Relaxed structures from a DFT study of an adlayer of atomic H on Al-terminated γ-TiAl(110)

They can include metastable forms and reference structures, such as a clean host or a free molecule. Learned potentials proposed many of the starting structures, and made any amorphous part.

A slab (Al48H9Ti36), relaxed in rev-vdW-DF2 with the first 48 atoms held:
93
Lattice="12.1905 0 0 -4.0635 11.2331 0 0 0 22.5" pbc="T T F"
Al 0 1.404 6
Al 4.064 1.404 6
Al 8.127 1.404 6
Al 0 4.212 6
Al 4.064 4.212 6
Al 8.127 4.212 6
Al 0 7.021 6
Al 4.064 7.021 6
Al 8.127 7.021 6
Al 0 9.829 6
Al 4.064 9.829 6
Al 8.127 9.829 6
Ti 2.032 0 7.404
Ti 6.095 0 7.404
Ti 10.159 0 7.404
Ti 2.032 2.808 7.404
Ti 6.095 2.808 7.404
Ti 10.159 2.808 7.404
Ti -2.032 5.617 7.404
Ti 2.032 5.617 7.404
Ti 6.095 5.617 7.404
Ti -2.032 8.425 7.404
Ti 2.032 8.425 7.404
Ti 6.095 8.425 7.404
Al 0 1.404 8.808
Al 4.064 1.404 8.808
Al 8.127 1.404 8.808
Al 0 4.212 8.808
Al 4.064 4.212 8.808
Al 8.127 4.212 8.808
Al 0 7.021 8.808
Al 4.064 7.021 8.808
Al 8.127 7.021 8.808
Al 0 9.829 8.808
Al 4.064 9.829 8.808
Al 8.127 9.829 8.808
Ti 2.032 0 10.212
Ti 6.095 0 10.212
Ti 10.159 0 10.212
Ti 2.032 2.808 10.212
Ti 6.095 2.808 10.212
Ti 10.159 2.808 10.212
Ti -2.032 5.617 10.212
Ti 2.032 5.617 10.212
Ti 6.095 5.617 10.212
Ti -2.032 8.425 10.212
Ti 2.032 8.425 10.212
Ti 6.095 8.425 10.212
Al 0.03 1.423 11.613
Al 4.042 1.413 11.602
Al 8.117 1.383 11.633
Al 0 4.212 11.624
Al 4.089 4.241 11.617
Al 8.101 4.184 11.617
Al -0.03 7.002 11.614
Al 4.072 7.042 11.633
Al 8.149 7.012 11.602
Al -0.016 9.821 11.596
Al 4.063 9.829 11.641
Al 8.143 9.837 11.596
Ti -2.046 8.427 13.044
Ti -2.017 11.231 13.044
Ti 10.239 0.003 13.066
Ti 6.036 2.766 13.066
Ti 10.156 2.772 13.058
Ti 2.091 2.884 13.057
Ti 10.099 5.54 13.056
Ti 2.034 5.653 13.059
Ti 6.155 5.659 13.065
Ti 1.95 8.422 13.068
Ti 6.192 8.447 13.061
Ti 1.934 11.211 13.063
Al 8.107 1.334 14.3
Al 0 4.212 14.306
Al 4.083 7.091 14.3
H -2.028 9.829 14.315
Al 4.063 9.829 14.304
Al 3.923 1.417 14.385
H 5.769 1.371 14.354
H 10.495 1.399 14.355
Al 0.16 1.451 14.36
Al 8.006 4.135 14.365
H 9.881 4.149 14.355
H 2.311 4.276 14.355
Al 4.184 4.291 14.366
Al -0.161 6.973 14.361
H 1.693 7.025 14.356
Al 8.267 7.008 14.384
H 6.421 7.055 14.353
Al -0.061 9.812 14.356
H 1.833 9.817 14.364
H 6.29 9.841 14.362
Al 8.188 9.846 14.354

A slab (Al48H9Ti36), relaxed in rev-vdW-DF2 with the first 48 atoms held:
93
Lattice="12.1905 0 0 -4.0635 11.2331 0 0 0 22.5" pbc="T T F"
Al 0 1.404 6
Al 4.064 1.404 6
Al 8.127 1.404 6
Al 0 4.212 6
Al 4.064 4.212 6
Al 8.127 4.212 6
Al 0 7.021 6
Al 4.064 7.021 6
Al 8.127 7.021 6
Al 0 9.829 6
Al 4.064 9.829 6
Al 8.127 9.829 6
Ti 2.032 0 7.404
Ti 6.095 0 7.404
Ti 10.159 0 7.404
Ti 2.032 2.808 7.404
Ti 6.095 2.808 7.404
Ti 10.159 2.808 7.404
Ti -2.032 5.617 7.404
Ti 2.032 5.617 7.404
Ti 6.095 5.617 7.404
Ti -2.032 8.425 7.404
Ti 2.032 8.425 7.404
Ti 6.095 8.425 7.404
Al 0 1.404 8.808
Al 4.064 1.404 8.808
Al 8.127 1.404 8.808
Al 0 4.212 8.808
Al 4.064 4.212 8.808
Al 8.127 4.212 8.808
Al 0 7.021 8.808
Al 4.064 7.021 8.808
Al 8.127 7.021 8.808
Al 0 9.829 8.808
Al 4.064 9.829 8.808
Al 8.127 9.829 8.808
Ti 2.032 0 10.212
Ti 6.095 0 10.212
Ti 10.159 0 10.212
Ti 2.032 2.808 10.212
Ti 6.095 2.808 10.212
Ti 10.159 2.808 10.212
Ti -2.032 5.617 10.212
Ti 2.032 5.617 10.212
Ti 6.095 5.617 10.212
Ti -2.032 8.425 10.212
Ti 2.032 8.425 10.212
Ti 6.095 8.425 10.212
Al 0.03 1.424 11.614
Al 4.042 1.413 11.603
Al 8.118 1.382 11.633
Al 0 4.213 11.625
Al 4.089 4.241 11.618
Al 8.101 4.184 11.617
Al -0.03 7.001 11.614
Al 4.072 7.042 11.633
Al 8.149 7.012 11.602
Al -0.016 9.82 11.597
Al 4.064 9.829 11.641
Al 8.143 9.838 11.596
Ti -2.046 8.428 13.045
Ti -2.016 11.23 13.045
Ti 10.24 0.004 13.066
Ti 6.038 2.765 13.065
Ti 10.153 2.773 13.06
Ti 2.091 2.883 13.057
Ti 10.098 5.542 13.056
Ti 2.036 5.652 13.061
Ti 6.153 5.659 13.064
Ti 1.953 8.421 13.067
Ti 6.193 8.447 13.061
Ti 1.936 11.21 13.062
Al 8.107 1.334 14.301
Al -0.001 4.212 14.306
Al 4.085 7.09 14.301
H -2.037 9.829 14.316
Al 4.064 9.829 14.305
Al 0.159 1.45 14.361
Al 3.925 1.416 14.385
H 5.774 1.37 14.353
H 10.492 1.401 14.355
Al 8.005 4.138 14.367
H 9.881 4.152 14.355
H 2.31 4.273 14.355
Al 4.185 4.287 14.367
Al -0.161 6.974 14.361
H 1.693 7.026 14.355
Al 8.264 7.009 14.384
H 6.414 7.054 14.352
Al -0.064 9.811 14.355
H 1.83 9.817 14.362
H 6.276 9.841 14.361
Al 8.185 9.848 14.354

A slab (Al48H9Ti36), relaxed in rev-vdW-DF2 with the first 48 atoms held:
93
Lattice="12.1905 0 0 -4.0635 11.2331 0 0 0 22.5" pbc="T T F"
Al 0 1.404 6
Al 4.064 1.404 6
Al 8.127 1.404 6
Al 0 4.212 6
Al 4.064 4.212 6
Al 8.127 4.212 6
Al 0 7.021 6
Al 4.064 7.021 6
Al 8.127 7.021 6
Al 0 9.829 6
Al 4.064 9.829 6
Al 8.127 9.829 6
Ti 2.032 0 7.404
Ti 6.095 0 7.404
Ti 10.159 0 7.404
Ti 2.032 2.808 7.404
Ti 6.095 2.808 7.404
Ti 10.159 2.808 7.404
Ti -2.032 5.617 7.404
Ti 2.032 5.617 7.404
Ti 6.095 5.617 7.404
Ti -2.032 8.425 7.404
Ti 2.032 8.425 7.404
Ti 6.095 8.425 7.404
Al 0 1.404 8.808
Al 4.064 1.404 8.808
Al 8.127 1.404 8.808
Al 0 4.212 8.808
Al 4.064 4.212 8.808
Al 8.127 4.212 8.808
Al 0 7.021 8.808
Al 4.064 7.021 8.808
Al 8.127 7.021 8.808
Al 0 9.829 8.808
Al 4.064 9.829 8.808
Al 8.127 9.829 8.808
Ti 2.032 0 10.212
Ti 6.095 0 10.212
Ti 10.159 0 10.212
Ti 2.032 2.808 10.212
Ti 6.095 2.808 10.212
Ti 10.159 2.808 10.212
Ti -2.032 5.617 10.212
Ti 2.032 5.617 10.212
Ti 6.095 5.617 10.212
Ti -2.032 8.425 10.212
Ti 2.032 8.425 10.212
Ti 6.095 8.425 10.212
Al -0.023 1.419 11.616
Al 4.067 1.409 11.628
Al 8.143 1.388 11.606
Al -0.004 4.213 11.621
Al 4.085 4.214 11.63
Al 8.111 4.21 11.604
Al -0.024 7.018 11.616
Al 4.062 7.017 11.632
Al 8.153 7.024 11.602
Al -0.006 9.844 11.617
Al 4.063 9.803 11.619
Al 8.131 9.84 11.601
Ti 10.102 2.825 13.04
Ti 10.122 5.595 13.04
Ti 6.173 8.411 13.046
Ti 1.995 0.042 13.061
Ti 2.025 2.826 13.072
Ti 6.151 2.768 13.06
Ti 2.008 5.617 13.077
Ti 6.151 5.641 13.055
Ti 1.979 8.411 13.076
Ti -2.032 8.476 13.059
Ti 2.084 11.21 13.061
Ti 6.104 11.193 13.052
Al 4.077 1.406 14.307
Al -0.044 4.211 14.314
H 9.921 4.21 14.335
Al 4.082 7.022 14.301
H 6.379 7.035 14.347
Al 4.068 9.757 14.328
H 6.02 9.795 14.338
Al 8.103 9.849 14.35
H -2.205 9.876 14.343
Al -0.042 9.886 14.336
Al -0.147 1.442 14.361
H 1.717 1.429 14.353
H 6.381 1.367 14.352
Al 8.248 1.363 14.373
H 2.318 4.22 14.361
Al 4.197 4.216 14.352
Al 8.038 4.207 14.374
Al -0.163 7.007 14.371
H 1.683 7.015 14.363
Al 8.251 7.03 14.371
H 1.851 9.821 14.356

A slab (Al48H9Ti36), relaxed in rev-vdW-DF2 with the first 48 atoms held:
93
Lattice="12.1905 0 0 -4.0635 11.2331 0 0 0 22.5" pbc="T T F"
Al 0 1.404 6
Al 4.064 1.404 6
Al 8.127 1.404 6
Al 0 4.212 6
Al 4.064 4.212 6
Al 8.127 4.212 6
Al 0 7.021 6
Al 4.064 7.021 6
Al 8.127 7.021 6
Al 0 9.829 6
Al 4.064 9.829 6
Al 8.127 9.829 6
Ti 2.032 0 7.404
Ti 6.095 0 7.404
Ti 10.159 0 7.404
Ti 2.032 2.808 7.404
Ti 6.095 2.808 7.404
Ti 10.159 2.808 7.404
Ti -2.032 5.617 7.404
Ti 2.032 5.617 7.404
Ti 6.095 5.617 7.404
Ti -2.032 8.425 7.404
Ti 2.032 8.425 7.404
Ti 6.095 8.425 7.404
Al 0 1.404 8.808
Al 4.064 1.404 8.808
Al 8.127 1.404 8.808
Al 0 4.212 8.808
Al 4.064 4.212 8.808
Al 8.127 4.212 8.808
Al 0 7.021 8.808
Al 4.064 7.021 8.808
Al 8.127 7.021 8.808
Al 0 9.829 8.808
Al 4.064 9.829 8.808
Al 8.127 9.829 8.808
Ti 2.032 0 10.212
Ti 6.095 0 10.212
Ti 10.159 0 10.212
Ti 2.032 2.808 10.212
Ti 6.095 2.808 10.212
Ti 10.159 2.808 10.212
Ti -2.032 5.617 10.212
Ti 2.032 5.617 10.212
Ti 6.095 5.617 10.212
Ti -2.032 8.425 10.212
Ti 2.032 8.425 10.212
Ti 6.095 8.425 10.212
Al 0.001 1.408 11.635
Al 4.097 1.408 11.611
Al 8.094 1.392 11.603
Al -0.004 4.189 11.619
Al 4.072 4.235 11.618
Al 8.128 4.214 11.596
Al -0.033 7.018 11.61
Al 4.064 7.017 11.634
Al 8.159 7.032 11.604
Al 0.001 9.83 11.612
Al 4.073 9.8 11.621
Al 8.119 9.858 11.621
Ti 2.088 0.041 13.062
Ti 10.084 0.015 13.057
Ti 2.098 2.819 13.071
Ti 10.065 2.78 13.05
Ti 6.101 2.854 13.056
Ti 1.951 5.606 13.071
Ti 6.17 5.644 13.054
Ti 10.145 5.574 13.051
Ti 1.98 8.385 13.059
Ti 6.175 8.409 13.06
Ti -2.049 8.486 13.054
Ti 2.053 11.173 13.053
Al -0.013 1.421 14.295
Al -0.015 4.137 14.325
H 6.273 4.249 14.338
H 10.219 4.173 14.333
Al 4.114 4.286 14.33
Al 4.077 7.008 14.295
Al 0.004 9.828 14.33
H 2.227 9.774 14.346
H -2.235 9.884 14.346
H 2.397 1.427 14.359
Al 4.236 1.404 14.375
Al 7.984 1.386 14.378
H 9.836 1.401 14.35
H 2.217 4.22 14.366
Al 8.154 4.215 14.359
Al -0.16 7.018 14.372
H 1.692 7.002 14.361
H 6.439 7.02 14.352
Al 8.281 7.039 14.38
Al 4.149 9.749 14.352
Al 8.046 9.912 14.354

A slab (Al48H12Ti36), relaxed in rev-vdW-DF2 with the first 48 atoms held:
96
Lattice="12.1905 0 0 -4.0635 11.2331 0 0 0 22.5" pbc="T T F"
Al 0 1.404 6
Al 4.064 1.404 6
Al 8.127 1.404 6
Al 0 4.212 6
Al 4.064 4.212 6
Al 8.127 4.212 6
Al 0 7.021 6
Al 4.064 7.021 6
Al 8.127 7.021 6
Al 0 9.829 6
Al 4.064 9.829 6
Al 8.127 9.829 6
Ti 2.032 0 7.404
Ti 6.095 0 7.404
Ti 10.159 0 7.404
Ti 2.032 2.808 7.404
Ti 6.095 2.808 7.404
Ti 10.159 2.808 7.404
Ti -2.032 5.617 7.404
Ti 2.032 5.617 7.404
Ti 6.095 5.617 7.404
Ti -2.032 8.425 7.404
Ti 2.032 8.425 7.404
Ti 6.095 8.425 7.404
Al 0 1.404 8.808
Al 4.064 1.404 8.808
Al 8.127 1.404 8.808
Al 0 4.212 8.808
Al 4.064 4.212 8.808
Al 8.127 4.212 8.808
Al 0 7.021 8.808
Al 4.064 7.021 8.808
Al 8.127 7.021 8.808
Al 0 9.829 8.808
Al 4.064 9.829 8.808
Al 8.127 9.829 8.808
Ti 2.032 0 10.212
Ti 6.095 0 10.212
Ti 10.159 0 10.212
Ti 2.032 2.808 10.212
Ti 6.095 2.808 10.212
Ti 10.159 2.808 10.212
Ti -2.032 5.617 10.212
Ti 2.032 5.617 10.212
Ti 6.095 5.617 10.212
Ti -2.032 8.425 10.212
Ti 2.032 8.425 10.212
Ti 6.095 8.425 10.212
Al -0.003 1.404 11.604
Al 4.061 1.404 11.604
Al 8.124 1.404 11.604
Al -0.003 4.212 11.604
Al 4.061 4.212 11.604
Al 8.124 4.212 11.604
Al -0.003 7.02 11.604
Al 4.061 7.02 11.604
Al 8.124 7.02 11.604
Al -0.003 9.829 11.604
Al 4.061 9.829 11.603
Al 8.124 9.829 11.604
Ti 2.05 -0.001 13.058
Ti 6.114 -0.001 13.058
Ti 2.05 2.808 13.058
Ti 6.114 2.807 13.057
Ti 10.177 2.807 13.058
Ti -2.014 5.615 13.058
Ti 2.05 5.616 13.058
Ti 6.113 5.616 13.058
Ti -2.014 8.424 13.058
Ti 2.05 8.425 13.057
Ti 6.113 8.424 13.058
Ti 6.113 11.232 13.058
Al -0.051 1.403 14.328
H 1.794 1.403 14.331
Al 4.013 1.403 14.328
H 5.858 1.403 14.331
Al 8.077 1.403 14.328
H 9.921 1.402 14.331
Al -0.05 4.212 14.328
H 1.795 4.213 14.331
Al 4.014 4.212 14.327
H 5.859 4.21 14.33
Al 8.076 4.212 14.328
H 9.921 4.211 14.331
H -2.269 7.02 14.331
Al -0.05 7.02 14.328
H 1.795 7.021 14.331
Al 4.013 7.02 14.328
H 5.859 7.02 14.331
Al 8.077 7.02 14.328
H -2.27 9.828 14.331
Al -0.05 9.828 14.328
H 1.795 9.829 14.331
Al 4.013 9.828 14.328
H 5.858 9.828 14.331
Al 8.077 9.828 14.328

A slab (Al48H12Ti36), relaxed in rev-vdW-DF2 with the first 48 atoms held:
96
Lattice="12.1905 0 0 -4.0635 11.2331 0 0 0 22.5" pbc="T T F"
Al 0 1.404 6
Al 4.064 1.404 6
Al 8.127 1.404 6
Al 0 4.212 6
Al 4.064 4.212 6
Al 8.127 4.212 6
Al 0 7.021 6
Al 4.064 7.021 6
Al 8.127 7.021 6
Al 0 9.829 6
Al 4.064 9.829 6
Al 8.127 9.829 6
Ti 2.032 0 7.404
Ti 6.095 0 7.404
Ti 10.159 0 7.404
Ti 2.032 2.808 7.404
Ti 6.095 2.808 7.404
Ti 10.159 2.808 7.404
Ti -2.032 5.617 7.404
Ti 2.032 5.617 7.404
Ti 6.095 5.617 7.404
Ti -2.032 8.425 7.404
Ti 2.032 8.425 7.404
Ti 6.095 8.425 7.404
Al 0 1.404 8.808
Al 4.064 1.404 8.808
Al 8.127 1.404 8.808
Al 0 4.212 8.808
Al 4.064 4.212 8.808
Al 8.127 4.212 8.808
Al 0 7.021 8.808
Al 4.064 7.021 8.808
Al 8.127 7.021 8.808
Al 0 9.829 8.808
Al 4.064 9.829 8.808
Al 8.127 9.829 8.808
Ti 2.032 0 10.212
Ti 6.095 0 10.212
Ti 10.159 0 10.212
Ti 2.032 2.808 10.212
Ti 6.095 2.808 10.212
Ti 10.159 2.808 10.212
Ti -2.032 5.617 10.212
Ti 2.032 5.617 10.212
Ti 6.095 5.617 10.212
Ti -2.032 8.425 10.212
Ti 2.032 8.425 10.212
Ti 6.095 8.425 10.212
Al 0.012 1.417 11.586
Al 4.031 1.391 11.621
Al 8.148 1.404 11.625
Al 0.006 4.25 11.608
Al 4.049 4.191 11.607
Al 8.127 4.191 11.611
Al 0.002 7.033 11.633
Al 4.093 7.021 11.601
Al 8.095 7.008 11.604
Al -0.017 9.821 11.625
Al 4.077 9.849 11.608
Al 8.122 9.821 11.592
Ti 6.085 2.759 13.048
Ti 6.083 5.542 13.046
Ti 6.093 8.458 13.041
Ti 10.29 0.045 13.064
Ti 1.95 2.813 13.089
Ti 10.286 2.822 13.071
Ti 2.116 5.641 13.067
Ti 10.103 5.625 13.058
Ti -2.105 8.412 13.065
Ti 2.117 8.44 13.061
Ti -2.132 11.228 13.091
Ti 2.034 11.224 13.053
Al 4 1.37 14.32
H 5.884 1.376 14.345
Al 8.149 1.403 14.297
Al 8.097 4.144 14.319
Al 4.027 4.157 14.334
H 5.906 4.15 14.333
H 10.003 4.216 14.348
Al -0.026 4.327 14.326
H -2.409 7.012 14.342
Al -0.004 7.05 14.288
Al -0.044 9.798 14.31
Al 4.09 9.897 14.319
H 6.037 9.868 14.322
H 1.767 1.408 14.367
H 10.293 1.431 14.373
H 1.856 4.238 14.355
H 2.375 7.043 14.354
Al 4.221 7.023 14.371
Al 7.947 6.989 14.366
H -2.285 9.813 14.363
H 1.881 9.83 14.35
Al 8.062 9.799 14.354
Al -0.037 1.433 14.764
H -0.01 1.433 16.369

A slab (Al48H12Ti36), relaxed in rev-vdW-DF2 with the first 48 atoms held:
96
Lattice="12.1905 0 0 -4.0635 11.2331 0 0 0 22.5" pbc="T T F"
Al 0 1.404 6
Al 4.064 1.404 6
Al 8.127 1.404 6
Al 0 4.212 6
Al 4.064 4.212 6
Al 8.127 4.212 6
Al 0 7.021 6
Al 4.064 7.021 6
Al 8.127 7.021 6
Al 0 9.829 6
Al 4.064 9.829 6
Al 8.127 9.829 6
Ti 2.032 0 7.404
Ti 6.095 0 7.404
Ti 10.159 0 7.404
Ti 2.032 2.808 7.404
Ti 6.095 2.808 7.404
Ti 10.159 2.808 7.404
Ti -2.032 5.617 7.404
Ti 2.032 5.617 7.404
Ti 6.095 5.617 7.404
Ti -2.032 8.425 7.404
Ti 2.032 8.425 7.404
Ti 6.095 8.425 7.404
Al 0 1.404 8.808
Al 4.064 1.404 8.808
Al 8.127 1.404 8.808
Al 0 4.212 8.808
Al 4.064 4.212 8.808
Al 8.127 4.212 8.808
Al 0 7.021 8.808
Al 4.064 7.021 8.808
Al 8.127 7.021 8.808
Al 0 9.829 8.808
Al 4.064 9.829 8.808
Al 8.127 9.829 8.808
Ti 2.032 0 10.212
Ti 6.095 0 10.212
Ti 10.159 0 10.212
Ti 2.032 2.808 10.212
Ti 6.095 2.808 10.212
Ti 10.159 2.808 10.212
Ti -2.032 5.617 10.212
Ti 2.032 5.617 10.212
Ti 6.095 5.617 10.212
Ti -2.032 8.425 10.212
Ti 2.032 8.425 10.212
Ti 6.095 8.425 10.212
Al -0.003 1.404 11.603
Al 4.061 1.404 11.603
Al 8.124 1.404 11.603
Al -0.003 4.213 11.603
Al 4.061 4.212 11.603
Al 8.124 4.213 11.603
Al -0.003 7.02 11.603
Al 4.061 7.02 11.603
Al 8.124 7.021 11.603
Al -0.003 9.829 11.603
Al 4.061 9.829 11.603
Al 8.124 9.829 11.603
Ti 2.051 -0.001 13.055
Ti 6.114 0 13.055
Ti 10.177 -0.001 13.055
Ti 2.05 2.808 13.054
Ti 6.115 2.808 13.055
Ti 10.177 2.808 13.055
Ti -2.013 5.617 13.055
Ti 2.051 5.616 13.055
Ti 6.114 5.617 13.055
Ti -2.013 8.424 13.055
Ti 2.051 8.424 13.055
Ti 6.114 8.424 13.054
Al -0.051 1.404 14.329
H 1.796 1.404 14.328
Al 4.014 1.404 14.328
H 5.861 1.403 14.327
Al 8.078 1.404 14.328
H 9.92 1.404 14.328
Al -0.051 4.212 14.329
H 1.793 4.212 14.327
Al 4.014 4.212 14.328
H 5.859 4.213 14.328
Al 8.075 4.213 14.329
H 9.92 4.213 14.327
H -2.27 7.02 14.329
Al -0.05 7.02 14.329
H 1.794 7.02 14.329
Al 4.013 7.021 14.329
H 5.858 7.021 14.328
Al 8.076 7.021 14.329
H -2.27 9.828 14.328
Al -0.051 9.829 14.329
H 1.794 9.828 14.327
Al 4.013 9.829 14.328
H 5.857 9.828 14.327
Al 8.076 9.829 14.329

A slab (Al48H12Ti36), relaxed in rev-vdW-DF2 with the first 48 atoms held:
96
Lattice="12.1905 0 0 -4.0635 11.2331 0 0 0 22.5" pbc="T T F"
Al 0 1.404 6
Al 4.064 1.404 6
Al 8.127 1.404 6
Al 0 4.212 6
Al 4.064 4.212 6
Al 8.127 4.212 6
Al 0 7.021 6
Al 4.064 7.021 6
Al 8.127 7.021 6
Al 0 9.829 6
Al 4.064 9.829 6
Al 8.127 9.829 6
Ti 2.032 0 7.404
Ti 6.095 0 7.404
Ti 10.159 0 7.404
Ti 2.032 2.808 7.404
Ti 6.095 2.808 7.404
Ti 10.159 2.808 7.404
Ti -2.032 5.617 7.404
Ti 2.032 5.617 7.404
Ti 6.095 5.617 7.404
Ti -2.032 8.425 7.404
Ti 2.032 8.425 7.404
Ti 6.095 8.425 7.404
Al 0 1.404 8.808
Al 4.064 1.404 8.808
Al 8.127 1.404 8.808
Al 0 4.212 8.808
Al 4.064 4.212 8.808
Al 8.127 4.212 8.808
Al 0 7.021 8.808
Al 4.064 7.021 8.808
Al 8.127 7.021 8.808
Al 0 9.829 8.808
Al 4.064 9.829 8.808
Al 8.127 9.829 8.808
Ti 2.032 0 10.212
Ti 6.095 0 10.212
Ti 10.159 0 10.212
Ti 2.032 2.808 10.212
Ti 6.095 2.808 10.212
Ti 10.159 2.808 10.212
Ti -2.032 5.617 10.212
Ti 2.032 5.617 10.212
Ti 6.095 5.617 10.212
Ti -2.032 8.425 10.212
Ti 2.032 8.425 10.212
Ti 6.095 8.425 10.212
Al -0.008 1.408 11.584
Al 4.04 1.385 11.641
Al 8.154 1.417 11.609
Al 0.007 4.241 11.595
Al 4.043 4.183 11.614
Al 8.137 4.206 11.611
Al 4.06 7.004 11.6
Al 8.117 7.004 11.604
Al 0.006 7.054 11.619
Al -0.005 9.843 11.642
Al 4.102 9.834 11.601
Al 8.091 9.815 11.599
Ti 6.09 5.554 13.043
Ti -1.992 5.653 13.05
Ti 6.078 8.355 13.039
Ti 6.185 0.002 13.063
Ti 10.209 0.053 13.058
Ti 1.909 2.785 13.09
Ti 6.108 2.775 13.056
Ti 10.277 2.835 13.061
Ti 2.06 5.623 13.067
Ti -2.094 8.447 13.059
Ti 2.13 8.456 13.069
Ti -2.209 11.231 13.1
Al 4.031 1.346 14.295
Al 8.193 1.451 14.325
Al 4.008 4.133 14.321
H 1.806 4.22 14.35
H 5.884 4.17 14.34
Al 8.133 4.2 14.31
H 10.075 4.244 14.328
Al -0.039 4.298 14.348
H -2.281 7.034 14.331
H 1.874 7.045 14.333
Al 4.045 6.973 14.345
H 5.901 6.951 14.318
Al 8.061 6.972 14.328
Al -0.021 7.11 14.318
Al -0.018 9.869 14.287
H 1.768 1.4 14.39
H 6.284 1.395 14.363
H 10.316 1.445 14.352
H -2.441 9.816 14.371
H 2.419 9.849 14.359
Al 4.255 9.84 14.375
Al 7.926 9.78 14.375
Al -0.052 1.424 14.769
H -0.055 1.431 16.374

A slab (Al48H15Ti36), relaxed in rev-vdW-DF2 with the first 48 atoms held:
99
Lattice="12.1905 0 0 -4.0635 11.2331 0 0 0 22.5" pbc="T T F"
Al 0 1.404 6
Al 4.064 1.404 6
Al 8.127 1.404 6
Al 0 4.212 6
Al 4.064 4.212 6
Al 8.127 4.212 6
Al 0 7.021 6
Al 4.064 7.021 6
Al 8.127 7.021 6
Al 0 9.829 6
Al 4.064 9.829 6
Al 8.127 9.829 6
Ti 2.032 0 7.404
Ti 6.095 0 7.404
Ti 10.159 0 7.404
Ti 2.032 2.808 7.404
Ti 6.095 2.808 7.404
Ti 10.159 2.808 7.404
Ti -2.032 5.617 7.404
Ti 2.032 5.617 7.404
Ti 6.095 5.617 7.404
Ti -2.032 8.425 7.404
Ti 2.032 8.425 7.404
Ti 6.095 8.425 7.404
Al 0 1.404 8.808
Al 4.064 1.404 8.808
Al 8.127 1.404 8.808
Al 0 4.212 8.808
Al 4.064 4.212 8.808
Al 8.127 4.212 8.808
Al 0 7.021 8.808
Al 4.064 7.021 8.808
Al 8.127 7.021 8.808
Al 0 9.829 8.808
Al 4.064 9.829 8.808
Al 8.127 9.829 8.808
Ti 2.032 0 10.212
Ti 6.095 0 10.212
Ti 10.159 0 10.212
Ti 2.032 2.808 10.212
Ti 6.095 2.808 10.212
Ti 10.159 2.808 10.212
Ti -2.032 5.617 10.212
Ti 2.032 5.617 10.212
Ti 6.095 5.617 10.212
Ti -2.032 8.425 10.212
Ti 2.032 8.425 10.212
Ti 6.095 8.425 10.212
Al 0.034 1.405 11.596
Al 4.027 1.389 11.593
Al 0.028 4.235 11.6
Al 4.05 4.212 11.584
Al 8.112 4.189 11.63
Al 0.021 7.021 11.626
Al 4.072 7.04 11.585
Al 8.096 7.001 11.619
Al -0.008 9.801 11.602
Al 8.124 9.803 11.6
Al 4.071 9.882 11.609
Al 8.128 1.416 11.656
Ti 10.145 5.587 13.036
Ti -2.047 8.372 13.046
Ti 5.959 0.014 13.079
Ti 10.323 0.039 13.09
Ti 2.032 2.811 13.057
Ti 5.929 2.778 13.081
Ti 10.312 2.813 13.084
Ti 5.988 5.609 13.072
Ti 2.152 5.665 13.065
Ti 6.012 8.445 13.072
Ti 2.165 8.46 13.061
Ti -2.039 11.188 13.053
Al 8.124 1.444 14.289
H 2.121 4.228 14.336
Al 4.027 4.212 14.344
Al 8.098 4.151 14.291
Al 0.074 4.296 14.314
H -2.187 6.974 14.331
Al 0.023 7.022 14.292
H 5.859 7.03 14.341
Al 8.078 6.966 14.316
Al -0.036 9.739 14.31
H -2.179 9.788 14.338
Al 8.112 9.75 14.327
Al 4.055 9.98 14.305
H 2.026 1.383 14.353
H 5.788 1.392 14.387
H 10.462 1.429 14.394
H 5.934 4.197 14.361
H 10.378 4.221 14.362
H 2.206 7.063 14.357
H 1.866 9.837 14.362
H 5.983 9.858 14.356
Al 0.08 1.402 14.747
Al 3.978 1.373 14.743
Al 4.046 7.067 14.749
H 0.168 1.407 16.344
H 3.908 1.375 16.344
H 4.072 7.069 16.352
